Relaxed point defects in SiC (P63mc)

Each is one defect in a periodic cell, named by the atoms that it adds and removes. Nearby atoms may have rearranged, and its site needn't be the most stable one. Unless it was free, the lattice is the bulk crystal's, which may come from another functional.

Rh in place of one Si atom (C72RhSi71, charge -2, atomic moments summing to 0.6 μB), loosely relaxed in r2SCAN:
144
Lattice="9.237 0 0 4.6185 7.9994 0 0 0 20.1366" pbc="T T T"
Si 0.011 0.007 0.022
Si 6.168 0.004 0.013
Si 7.71 2.677 0.005
Si 6.152 5.327 0.011
Si 9.235 5.331 0.007
Si 7.691 7.998 0.009
C 1.634 2.745 1.786
C 7.603 2.781 1.827
C 6.173 0.008 1.901
C 4.619 2.671 1.882
C 3.079 5.334 1.887
C 6.161 5.334 1.896
C 9.236 5.352 1.89
C 4.653 7.852 1.857
C 7.7 7.995 1.895
Si 3.068 1.779 2.506
Si 6.177 1.796 2.52
Rh 9.245 1.796 2.526
Si 4.627 4.456 2.511
Si 7.697 4.457 2.512
Si 10.769 4.45 2.503
Si 6.156 7.102 2.523
Si 9.248 7.124 2.513
Si 12.342 7.113 2.527
C 3.071 1.774 4.405
C 6.16 1.778 4.416
C 4.619 4.445 4.407
C 10.768 4.441 4.404
C 7.702 4.452 4.414
C 6.169 7.104 4.422
C 9.241 7.115 4.41
C 12.313 7.105 4.423
C 9.222 1.752 4.625
Si 4.62 0.9 5.027
Si 9.233 3.543 5.042
Si 3.076 3.556 5.023
Si 6.168 3.56 5.028
Si 4.625 6.229 5.031
Si 7.702 6.223 5.037
Si 10.782 6.219 5.031
Si 1.531 0.882 5.05
Si 7.701 0.884 5.061
C 4.626 0.898 6.934
C 3.087 3.563 6.933
C 6.169 3.563 6.937
C 4.628 6.232 6.939
C 7.709 6.229 6.939
C 10.784 6.227 6.936
C 1.569 0.886 6.964
C 7.683 0.884 6.97
C 9.247 3.582 6.959
Si 9.242 1.781 7.531
Si 4.626 4.451 7.549
Si 9.244 7.117 7.549
Si 3.088 1.781 7.559
Si 6.159 1.78 7.561
Si 7.708 4.453 7.557
Si 10.781 4.452 7.557
Si 6.171 7.117 7.559
Si 12.316 7.114 7.561
C 9.243 1.783 9.441
C 4.624 4.449 9.446
C 9.243 7.118 9.445
C 3.088 1.788 9.453
C 6.159 1.788 9.454
C 7.701 4.451 9.451
C 10.786 4.45 9.452
C 6.165 7.113 9.452
C 12.322 7.111 9.454
Si 0.003 0.004 10.066
Si 3.082 0.004 10.066
Si 6.163 0.004 10.067
Si 1.541 2.669 10.066
Si 4.622 2.672 10.072
Si 7.701 2.668 10.066
Si 3.084 5.335 10.072
Si 6.159 5.335 10.071
Si 9.241 5.336 10.066
C 3.079 0 11.957
C 6.159 0 11.957
C 9.237 0.001 11.955
C 1.538 2.666 11.956
C 4.618 2.667 11.961
C 7.699 2.665 11.955
C 3.08 5.331 11.96
C 6.157 5.331 11.959
C 9.238 5.333 11.957
Si 1.535 0.886 12.582
Si 4.616 0.885 12.583
Si 7.696 0.887 12.581
Si 3.074 3.551 12.582
Si 6.158 3.551 12.579
Si 9.234 3.551 12.582
Si 4.616 6.222 12.578
Si 7.694 6.219 12.581
Si 10.774 6.22 12.582
C 1.535 0.884 14.466
C 4.614 0.882 14.466
C 7.693 0.884 14.466
C 3.072 3.548 14.463
C 6.155 3.548 14.461
C 9.232 3.55 14.466
C 4.613 6.219 14.46
C 7.693 6.217 14.464
C 10.771 6.218 14.465
Si 3.073 1.768 15.103
Si 6.15 1.768 15.104
Si 9.229 1.769 15.105
Si 4.611 4.437 15.091
Si 7.688 4.437 15.101
Si 10.77 4.438 15.102
Si 6.15 7.102 15.101
Si 9.229 7.102 15.106
Si 12.308 7.102 15.104
C 3.07 1.763 16.986
C 6.147 1.762 16.988
C 9.226 1.765 16.99
C 4.609 4.433 16.962
C 7.683 4.432 16.983
C 10.767 4.434 16.984
C 6.146 7.096 16.985
C 9.225 7.096 16.994
C 12.305 7.099 16.988
Si 1.534 0.876 17.626
Si 4.612 0.879 17.632
Si 7.69 0.878 17.634
Si 6.141 3.548 17.615
Si 3.082 3.551 17.611
Si 9.228 3.553 17.62
Si 4.609 6.206 17.619
Si 7.686 6.211 17.629
Si 10.771 6.213 17.631
C 1.542 0.885 19.494
C 4.617 0.88 19.512
C 7.699 0.889 19.509
C 3.087 3.556 19.471
C 6.146 3.551 19.48
C 9.235 3.566 19.484
C 4.613 6.213 19.486
C 7.69 6.216 19.51
C 10.774 6.221 19.511
Si 4.617 2.67 20.126
Si 10.771 2.671 20.113
Si 3.082 5.328 20.134

Rh in place of one Si atom (C72RhSi71, atomic moments summing to 0.6 μB), relaxed in r2SCAN:
144
Lattice="9.237 0 0 4.6185 7.9994 0 0 0 20.1366" pbc="T T T"
Si 3.069 0.004 0.002
Si 6.154 0.005 0
C 1.619 2.744 1.827
C 7.609 2.754 1.809
C 3.072 0.002 1.894
C 6.157 0.003 1.893
C 4.617 2.676 1.879
C 3.082 5.337 1.883
C 6.152 5.34 1.886
C 9.233 5.35 1.886
C 4.62 7.892 1.881
Si 3.086 1.771 2.528
Si 6.157 1.778 2.517
Rh 9.238 1.795 2.523
Si 4.624 4.453 2.517
Si 7.694 4.472 2.506
Si 10.771 4.48 2.519
Si 6.167 7.1 2.535
Si 9.236 7.122 2.518
Si 12.302 7.105 2.537
C 3.086 1.772 4.411
C 6.173 1.772 4.406
C 4.625 4.44 4.405
C 7.71 4.438 4.399
C 10.778 4.44 4.406
C 6.172 7.096 4.419
C 9.244 7.109 4.408
C 12.317 7.098 4.419
C 9.259 1.732 4.549
Si 4.632 0.891 5.04
Si 3.087 3.553 5.037
Si 6.172 3.553 5.035
Si 4.63 6.219 5.044
Si 7.712 6.214 5.044
Si 10.782 6.218 5.047
Si 1.569 0.864 5.068
Si 7.698 0.868 5.065
Si 9.247 3.556 5.051
C 4.635 0.892 6.934
C 3.093 3.558 6.932
C 6.173 3.558 6.931
C 9.251 3.558 6.947
C 4.633 6.225 6.937
C 7.715 6.221 6.936
C 10.789 6.223 6.937
C 1.569 0.883 6.961
C 7.704 0.886 6.956
Si 3.096 1.778 7.567
Si 6.167 1.78 7.565
Si 9.252 1.772 7.561
Si 4.63 4.445 7.558
Si 7.708 4.444 7.563
Si 10.789 4.445 7.563
Si 6.173 7.105 7.568
Si 9.248 7.111 7.561
Si 12.325 7.107 7.567
C 9.246 1.778 9.448
C 4.627 4.445 9.446
C 7.705 4.444 9.449
C 10.785 4.445 9.449
C 9.245 7.113 9.447
C 3.09 1.781 9.452
C 6.165 1.781 9.45
C 6.167 7.108 9.452
C 12.324 7.11 9.451
Si 3.085 -0.001 10.074
Si 6.163 0 10.073
Si 1.545 2.665 10.073
Si 4.625 2.667 10.076
Si 7.704 2.664 10.073
Si 3.085 5.331 10.074
Si 6.163 5.33 10.075
Si 9.242 5.332 10.072
Si 4.624 7.998 10.074
C 0.001 -0.001 11.959
C 3.08 -0.001 11.96
C 6.159 0 11.959
C 1.54 2.665 11.96
C 4.62 2.666 11.961
C 7.699 2.665 11.959
C 3.08 5.331 11.96
C 6.159 5.331 11.96
C 9.238 5.332 11.959
Si 1.537 0.886 12.584
Si 4.616 0.885 12.583
Si 7.696 0.886 12.583
Si 3.076 3.551 12.583
Si 6.157 3.551 12.583
Si 9.235 3.552 12.583
Si 4.617 6.219 12.582
Si 7.695 6.219 12.582
Si 10.774 6.219 12.582
C 1.534 0.886 14.47
C 4.612 0.885 14.469
C 7.692 0.886 14.469
C 3.072 3.551 14.467
C 6.153 3.551 14.467
C 9.231 3.552 14.469
C 4.613 6.221 14.466
C 7.692 6.22 14.468
C 10.77 6.22 14.468
Si 3.071 1.772 15.099
Si 6.148 1.772 15.098
Si 9.228 1.772 15.099
Si 4.609 4.441 15.09
Si 7.688 4.44 15.096
Si 10.768 4.44 15.096
Si 6.149 7.106 15.098
Si 9.228 7.105 15.101
Si 12.307 7.106 15.098
C 3.066 1.771 16.992
C 6.143 1.772 16.99
C 9.223 1.773 16.992
C 4.603 4.443 16.976
C 7.682 4.441 16.986
C 10.764 4.441 16.987
C 6.145 7.106 16.991
C 9.224 7.104 16.994
C 12.303 7.106 16.99
Si 1.529 0.886 17.615
Si 4.608 0.885 17.619
Si 7.686 0.886 17.614
Si 3.073 3.556 17.603
Si 6.141 3.557 17.601
Si 9.226 3.558 17.606
Si 4.609 6.219 17.61
Si 7.686 6.219 17.618
Si 10.767 6.22 17.617
C 1.529 0.895 19.507
C 4.609 0.887 19.51
C 7.687 0.895 19.503
C 3.079 3.563 19.484
C 6.134 3.565 19.479
C 9.226 3.568 19.489
C 4.61 6.219 19.498
C 7.687 6.224 19.508
C 10.769 6.225 19.507
Si 9.228 0.006 20.123
Si 4.612 2.672 20.121
Si 7.684 2.686 20.096
Si 10.77 2.685 20.098
Si 6.15 5.336 20.133
Si 9.231 5.34 20.132
Si 12.311 5.337 20.128

Co in place of one Si atom (C72CoSi71, charge -1, atomic moments summing to 1.6 μB), loosely relaxed in r2SCAN:
144
Lattice="9.237 0 0 4.6185 7.9994 0 0 0 20.1366" pbc="T T T"
Si 6.166 0.003 0.01
Si 7.702 2.673 0.011
Si 3.082 5.33 0
Si 6.153 5.328 0.008
Si 9.236 5.331 0.006
Si 4.627 7.994 0.015
Si 7.695 7.997 0.006
C 1.569 2.689 1.837
C 6.169 0.004 1.896
C 4.617 2.667 1.886
C 7.667 2.733 1.865
C 3.078 5.33 1.888
C 6.159 5.332 1.892
C 9.234 5.343 1.89
C 4.654 7.932 1.865
C 7.702 7.991 1.891
Si 3.065 1.766 2.514
Si 6.184 1.788 2.522
Co 9.235 1.776 2.52
Si 4.624 4.449 2.513
Si 7.695 4.448 2.514
Si 10.762 4.44 2.513
Si 6.154 7.107 2.513
Si 9.247 7.117 2.515
Si 12.341 7.123 2.519
C 3.073 1.775 4.405
C 6.16 1.779 4.411
C 4.619 4.445 4.406
C 10.771 4.443 4.405
C 7.7 4.452 4.409
C 6.163 7.111 4.409
C 9.241 7.115 4.406
C 12.317 7.114 4.411
C 9.228 1.775 4.498
Si 1.524 0.894 5.036
Si 4.621 0.898 5.03
Si 7.712 0.898 5.045
Si 9.232 3.543 5.036
Si 3.078 3.557 5.027
Si 6.166 3.561 5.031
Si 4.625 6.229 5.031
Si 7.7 6.227 5.033
Si 10.784 6.224 5.03
C 1.556 0.892 6.947
C 4.627 0.898 6.931
C 3.087 3.564 6.93
C 6.168 3.565 6.932
C 9.245 3.574 6.948
C 4.628 6.231 6.933
C 7.707 6.231 6.933
C 10.785 6.229 6.931
C 7.696 0.892 6.951
Si 9.242 1.784 7.544
Si 4.624 4.451 7.549
Si 9.243 7.117 7.549
Si 3.085 1.782 7.553
Si 6.163 1.783 7.555
Si 7.705 4.452 7.555
Si 10.781 4.451 7.554
Si 6.166 7.117 7.554
Si 12.32 7.116 7.555
C 3.086 1.784 9.446
C 6.161 1.784 9.448
C 9.242 1.783 9.444
C 4.623 4.449 9.444
C 10.783 4.45 9.447
C 7.701 4.45 9.448
C 6.163 7.114 9.447
C 9.243 7.116 9.443
C 12.321 7.113 9.448
Si 0.002 0.003 10.067
Si 3.082 0.003 10.067
Si 6.161 0.003 10.068
Si 1.541 2.669 10.067
Si 4.621 2.67 10.07
Si 7.7 2.669 10.067
Si 3.082 5.335 10.069
Si 6.159 5.336 10.069
Si 9.24 5.336 10.068
C 0 0 11.958
C 3.08 0 11.958
C 6.158 0 11.958
C 1.54 2.667 11.958
C 4.618 2.667 11.96
C 7.698 2.667 11.958
C 3.079 5.332 11.959
C 6.158 5.332 11.959
C 9.238 5.333 11.958
Si 1.537 0.887 12.583
Si 4.616 0.886 12.584
Si 7.695 0.887 12.583
Si 3.076 3.553 12.583
Si 6.156 3.552 12.583
Si 9.234 3.553 12.583
Si 4.615 6.22 12.582
Si 7.695 6.219 12.583
Si 10.774 6.22 12.583
C 1.536 0.884 14.469
C 4.615 0.883 14.47
C 7.694 0.885 14.469
C 3.073 3.55 14.468
C 6.155 3.55 14.468
C 9.233 3.55 14.47
C 4.614 6.218 14.467
C 7.693 6.217 14.469
C 10.772 6.218 14.47
Si 3.073 1.77 15.104
Si 6.152 1.77 15.105
Si 9.23 1.77 15.105
Si 4.612 4.437 15.098
Si 7.69 4.437 15.103
Si 10.77 4.438 15.104
Si 6.151 7.103 15.103
Si 9.23 7.103 15.106
Si 12.309 7.104 15.105
C 3.071 1.766 16.992
C 6.149 1.766 16.994
C 9.229 1.768 16.994
C 4.609 4.434 16.98
C 7.688 4.435 16.991
C 10.768 4.436 16.992
C 6.149 7.1 16.991
C 9.227 7.101 16.996
C 12.307 7.102 16.994
Si 1.535 0.879 17.625
Si 4.613 0.882 17.628
Si 7.693 0.883 17.632
Si 3.076 3.549 17.617
Si 6.148 3.549 17.619
Si 9.23 3.55 17.623
Si 4.612 6.211 17.62
Si 7.689 6.214 17.627
Si 10.771 6.216 17.628
C 1.54 0.881 19.5
C 4.617 0.882 19.512
C 7.701 0.887 19.512
C 3.081 3.553 19.492
C 6.149 3.553 19.494
C 9.234 3.557 19.498
C 4.615 6.209 19.493
C 7.693 6.216 19.51
C 10.774 6.22 19.511
Si 1.537 2.664 20.123
Si 4.619 2.667 20.134

Co in place of one Si atom (C72CoSi71, charge +1), relaxed in r2SCAN:
144
Lattice="9.237 0 0 4.6185 7.9994 0 0 0 20.1366" pbc="T T T"
Si 6.155 5.331 0.004
C 9.228 0.001 1.891
C 1.545 2.67 1.892
C 4.618 2.671 1.89
C 7.693 2.662 1.892
C 3.081 5.333 1.89
C 6.155 5.333 1.893
C 9.232 5.335 1.893
C 7.695 7.993 1.892
C 10.764 7.993 1.891
Si 3.091 1.749 2.543
Si 6.153 1.75 2.54
Co 9.246 1.788 2.518
Si 4.623 4.45 2.528
Si 7.705 4.461 2.534
Si 10.76 4.47 2.542
Si 6.172 7.113 2.533
Si 9.232 7.11 2.523
Si 12.289 7.122 2.539
C 3.088 1.781 4.413
C 6.157 1.781 4.412
C 9.241 1.784 4.399
C 4.62 4.449 4.408
C 7.698 4.453 4.41
C 10.781 4.455 4.413
C 6.161 7.112 4.409
C 9.239 7.115 4.408
C 12.315 7.113 4.411
Si 1.565 0.884 5.036
Si 7.686 0.886 5.037
Si 3.086 3.564 5.047
Si 6.161 3.564 5.046
Si 9.241 3.588 5.036
Si 4.623 6.227 5.046
Si 4.625 0.892 5.054
Si 7.704 6.231 5.051
Si 10.779 6.232 5.055
C 1.545 0.901 6.929
C 4.628 0.899 6.936
C 7.71 0.902 6.929
C 3.089 3.567 6.931
C 6.166 3.567 6.931
C 9.245 3.563 6.929
C 4.627 6.232 6.931
C 7.707 6.234 6.935
C 10.785 6.234 6.937
Si 3.087 1.789 7.562
Si 6.163 1.789 7.562
Si 9.243 1.787 7.562
Si 4.624 4.453 7.563
Si 7.7 4.453 7.562
Si 10.786 4.453 7.562
Si 6.162 7.117 7.563
Si 9.243 7.12 7.569
Si 12.324 7.118 7.562
C 3.082 1.784 9.444
C 6.163 1.784 9.444
C 9.242 1.785 9.444
C 10.779 4.45 9.445
C 4.622 4.451 9.444
C 7.702 4.45 9.444
C 6.162 7.119 9.445
C 9.241 7.117 9.449
C 12.32 7.119 9.444
Si 3.08 0.005 10.076
Si 6.16 0.004 10.075
Si 9.238 0.005 10.075
Si 4.62 2.671 10.073
Si 7.699 2.671 10.074
Si 10.778 2.671 10.075
Si 6.159 5.337 10.074
Si 9.238 5.337 10.075
Si 12.317 5.338 10.073
C 3.077 0.001 11.961
C 6.156 0.001 11.96
C 9.235 0.001 11.96
C 4.616 2.667 11.959
C 7.696 2.668 11.96
C 10.775 2.668 11.961
C 6.156 5.334 11.96
C 9.235 5.334 11.961
C 12.314 5.334 11.959
Si 1.535 0.887 12.586
Si 4.614 0.887 12.585
Si 7.693 0.887 12.584
Si 3.075 3.554 12.585
Si 6.153 3.553 12.584
Si 9.232 3.554 12.585
Si 4.614 6.22 12.584
Si 7.693 6.22 12.585
Si 10.772 6.22 12.585
C 1.532 0.884 14.475
C 4.611 0.883 14.474
C 7.689 0.884 14.473
C 3.071 3.551 14.475
C 6.15 3.551 14.474
C 9.229 3.551 14.474
C 4.611 6.217 14.474
C 7.69 6.217 14.474
C 10.769 6.218 14.474
Si 3.069 1.77 15.1
Si 6.147 1.771 15.1
Si 9.226 1.77 15.099
Si 4.609 4.437 15.101
Si 7.687 4.437 15.101
Si 10.766 4.438 15.1
Si 6.148 7.103 15.101
Si 9.226 7.103 15.101
Si 12.306 7.103 15.1
C 3.066 1.768 16.998
C 6.143 1.768 16.999
C 9.223 1.767 16.998
C 4.605 4.434 17.007
C 7.684 4.434 16.999
C 10.763 4.435 16.998
C 6.145 7.1 16.999
C 9.223 7.1 17
C 12.302 7.099 16.999
Si 1.53 0.88 17.61
Si 4.607 0.88 17.617
Si 7.684 0.879 17.609
Si 3.065 3.546 17.616
Si 6.15 3.547 17.617
Si 9.226 3.549 17.61
Si 4.608 6.217 17.617
Si 7.687 6.214 17.618
Si 10.765 6.214 17.618
C 1.532 0.882 19.506
C 4.609 0.882 19.513
C 7.685 0.88 19.505
C 3.071 3.551 19.518
C 6.15 3.55 19.521
C 9.229 3.551 19.507
C 4.612 6.217 19.521
C 7.688 6.216 19.514
C 10.767 6.215 19.514
Si 9.229 0.013 20.116
Si 4.613 2.658 20.134
Si 7.704 2.652 20.114
Si 10.761 2.657 20.11
Si 9.23 5.331 20.134
Si 12.307 5.333 20.135
Si 7.692 7.995 20.134
Si 10.767 7.994 20.134

Co in place of one Si atom (C72CoSi71, charge -3, atomic moments summing to 2.6 μB), loosely relaxed in r2SCAN:
144
Lattice="9.237 0 0 4.6185 7.9994 0 0 0 20.1366" pbc="T T T"
Si 1.541 2.659 0.026
Si 4.614 2.663 0.005
Si 7.686 2.66 0.026
Si 3.08 5.319 0.007
Si 6.148 5.319 0.008
Si 9.233 5.315 0.014
Si 4.614 7.98 0.025
Si 7.687 7.992 0.013
Si 10.777 7.992 0.013
C 4.621 7.901 1.85
C 1.618 2.711 1.851
C 4.618 2.66 1.888
C 7.617 2.715 1.85
C 6.162 5.333 1.89
C 9.236 5.33 1.894
C 12.312 5.332 1.889
C 7.696 7.997 1.893
C 10.776 7.997 1.894
Si 3.063 1.794 2.503
Si 6.179 1.796 2.502
Co 9.239 1.778 2.521
Si 4.623 4.448 2.504
Si 7.693 4.419 2.501
Si 10.783 4.421 2.503
Si 6.134 7.119 2.5
Si 9.239 7.111 2.51
Si 12.344 7.12 2.501
C 3.084 1.784 4.405
C 6.166 1.784 4.404
C 4.625 4.454 4.403
C 7.706 4.454 4.405
C 10.779 4.455 4.406
C 6.165 7.123 4.404
C 9.243 7.12 4.405
C 12.321 7.124 4.404
C 9.244 1.789 4.53
Si 1.53 0.913 5.037
Si 4.628 0.907 5.026
Si 7.727 0.914 5.035
Si 9.246 3.547 5.038
Si 3.083 3.565 5.026
Si 6.173 3.565 5.025
Si 4.627 6.242 5.025
Si 7.701 6.232 5.025
Si 10.791 6.233 5.026
C 4.631 0.911 6.931
C 3.092 3.577 6.931
C 6.17 3.576 6.931
C 4.63 6.245 6.931
C 7.709 6.243 6.93
C 10.789 6.244 6.93
C 1.565 0.904 6.953
C 7.698 0.904 6.952
C 9.25 3.592 6.954
Si 9.246 1.797 7.545
Si 3.09 1.795 7.559
Si 6.168 1.795 7.559
Si 4.629 4.464 7.554
Si 7.708 4.465 7.558
Si 10.785 4.466 7.559
Si 6.169 7.131 7.557
Si 9.247 7.13 7.551
Si 12.323 7.132 7.558
C 3.088 1.795 9.45
C 9.244 1.794 9.446
C 4.626 4.461 9.446
C 7.702 4.462 9.449
C 10.786 4.462 9.45
C 6.165 7.125 9.448
C 9.243 7.126 9.443
C 6.163 1.796 9.451
C 12.323 7.125 9.45
Si 3.083 0.012 10.072
Si 6.161 0.012 10.071
Si 9.242 0.014 10.07
Si 4.622 2.679 10.074
Si 7.703 2.679 10.07
Si 10.78 2.678 10.071
Si 6.163 5.346 10.073
Si 9.241 5.345 10.072
Si 12.321 5.345 10.073
C 3.08 0.004 11.961
C 6.158 0.004 11.96
C 9.237 0.003 11.96
C 4.619 2.671 11.961
C 7.698 2.669 11.959
C 10.777 2.67 11.96
C 3.08 5.336 11.961
C 6.158 5.336 11.961
C 9.238 5.337 11.961
Si 1.538 0.887 12.58
Si 4.617 0.888 12.581
Si 7.695 0.887 12.581
Si 3.076 3.554 12.581
Si 6.156 3.553 12.581
Si 9.235 3.553 12.58
Si 4.616 6.221 12.582
Si 7.696 6.22 12.58
Si 10.775 6.221 12.581
C 1.533 0.876 14.47
C 4.613 0.876 14.47
C 7.693 0.876 14.47
C 3.072 3.542 14.468
C 6.155 3.542 14.468
C 9.231 3.541 14.47
C 4.614 6.211 14.469
C 7.692 6.209 14.47
C 10.77 6.209 14.47
Si 3.07 1.76 15.1
Si 6.15 1.76 15.099
Si 9.229 1.761 15.103
Si 4.611 4.427 15.09
Si 7.69 4.427 15.1
Si 10.767 4.427 15.1
Si 6.15 7.094 15.101
Si 9.229 7.094 15.101
Si 12.308 7.094 15.099
C 3.067 1.752 16.992
C 6.146 1.753 16.99
C 9.225 1.753 16.996
C 4.606 4.42 16.972
C 7.687 4.421 16.992
C 10.763 4.421 16.992
C 6.148 7.087 16.992
C 9.225 7.086 16.995
C 12.303 7.087 16.99
Si 1.53 0.869 17.634
Si 4.61 0.869 17.629
Si 7.688 0.868 17.633
Si 3.074 3.537 17.618
Si 6.144 3.538 17.618
Si 9.228 3.534 17.634
Si 4.609 6.196 17.618
Si 7.687 6.201 17.629
Si 10.768 6.201 17.629
C 1.531 0.875 19.508
C 4.611 0.874 19.51
C 7.69 0.875 19.507
C 3.079 3.545 19.484
C 6.142 3.546 19.484
C 9.229 3.541 19.508
C 4.61 6.198 19.483
C 7.691 6.208 19.511
C 10.769 6.208 19.51

Co in place of one Si atom (C72CoSi71, charge -2, atomic moments summing to 2.4 μB), loosely relaxed in r2SCAN:
144
Lattice="9.237 0 0 4.6185 7.9994 0 0 0 20.1366" pbc="T T T"
Si 9.233 5.331 -0.002
Si 7.695 7.993 -0.002
C 1.54 2.667 1.896
C 4.618 2.665 1.888
C 7.697 2.666 1.895
C 3.078 5.332 1.889
C 6.159 5.333 1.89
C 9.237 5.337 1.9
C 4.618 7.998 1.896
C 7.701 7.996 1.899
C 10.772 7.997 1.899
Si 3.082 1.779 2.512
Si 6.161 1.779 2.511
Si 9.24 1.78 2.512
Si 4.622 4.446 2.507
Si 7.701 4.446 2.513
Si 10.779 4.447 2.512
Si 6.161 7.113 2.512
Si 9.24 7.113 2.52
Si 12.318 7.113 2.511
C 3.085 1.784 4.404
C 6.164 1.784 4.403
C 9.244 1.783 4.406
C 4.625 4.45 4.4
C 7.704 4.45 4.405
C 10.783 4.45 4.405
C 6.164 7.116 4.405
C 9.243 7.116 4.41
C 12.322 7.116 4.403
Si 1.549 0.897 5.038
Si 4.628 0.898 5.036
Si 7.706 0.897 5.036
Si 3.089 3.564 5.037
Si 6.166 3.564 5.036
Si 9.246 3.564 5.039
Si 4.627 6.229 5.036
Si 7.706 6.23 5.038
Si 10.787 6.23 5.037
C 1.553 0.901 6.93
C 4.632 0.904 6.925
C 7.711 0.901 6.928
C 3.093 3.568 6.928
C 6.171 3.568 6.927
C 9.25 3.568 6.93
C 4.632 6.233 6.927
C 7.709 6.233 6.927
C 10.792 6.233 6.925
Si 3.09 1.788 7.562
Si 6.168 1.788 7.562
Si 9.247 1.787 7.565
Si 4.629 4.454 7.563
Si 7.707 4.454 7.563
Si 10.788 4.454 7.563
Si 6.167 7.119 7.563
Si 9.248 7.121 7.552
Si 12.327 7.12 7.562
C 3.087 1.786 9.439
C 6.166 1.786 9.438
C 9.246 1.786 9.443
C 4.626 4.451 9.442
C 7.705 4.451 9.44
C 10.786 4.451 9.439
C 6.166 7.118 9.44
C 9.246 7.118 9.418
C 12.325 7.117 9.438
Si 0.005 0.005 10.088
Si 3.09 0.002 10.074
Si 6.159 0.002 10.073
Si 1.545 2.671 10.09
Si 4.624 2.67 10.084
Si 7.703 2.671 10.089
Si 3.084 5.339 10.084
Si 6.164 5.339 10.084
Si 9.243 5.344 10.074
C 9.239 5.343 11.935
C 7.706 7.997 11.935
C 10.771 7.997 11.935
C 0.002 0.002 11.956
C 1.541 2.668 11.958
C 4.621 2.668 11.96
C 7.7 2.668 11.957
C 3.081 5.334 11.96
C 6.159 5.334 11.96
Si 1.544 0.883 12.616
Si 4.617 0.88 12.594
Si 7.691 0.884 12.615
Si 3.073 3.551 12.602
Si 6.162 3.55 12.602
Si 9.235 3.561 12.616
Si 4.617 6.227 12.601
Si 7.701 6.223 12.597
Si 10.769 6.224 12.594
C 1.615 0.832 14.437
C 7.613 0.837 14.437
C 9.229 3.647 14.438
C 4.612 0.887 14.474
C 3.074 3.55 14.481
C 6.154 3.549 14.479
C 4.613 6.218 14.478
C 7.688 6.214 14.476
C 10.775 6.214 14.474
Si 3.052 1.752 15.091
Si 6.168 1.753 15.091
Co 9.229 1.77 15.105
Si 4.611 4.437 15.097
Si 7.716 4.43 15.089
Si 10.743 4.429 15.091
Si 6.158 7.128 15.089
Si 9.227 7.101 15.091
Si 12.302 7.127 15.09
C 3.066 1.764 16.999
C 6.147 1.764 16.998
C 4.607 4.433 16.999
C 7.689 4.433 16.999
C 10.762 4.432 16.999
C 6.148 7.102 16.999
C 9.226 7.1 16.999
C 12.302 7.102 16.998
C 9.224 1.765 17.121
Si 1.508 0.892 17.614
Si 4.609 0.884 17.605
Si 7.709 0.892 17.615
Si 3.064 3.543 17.605
Si 6.156 3.543 17.604
Si 9.227 3.521 17.614
Si 4.609 6.221 17.603
Si 7.686 6.212 17.606
Si 10.771 6.211 17.605
C 1.544 0.874 19.533
C 4.611 0.879 19.513
C 7.678 0.875 19.533
C 3.07 3.548 19.511
C 6.153 3.549 19.51
C 9.23 3.563 19.533
C 4.612 6.217 19.51
C 7.692 6.215 19.514
C 10.768 6.215 19.513
Si 9.233 0 20.129
Si 4.615 2.661 20.122
Si 7.697 2.66 20.128
Si 10.768 2.659 20.129
Si 6.154 5.329 20.125
Si 12.312 5.33 20.123
Si 10.77 7.993 20.134
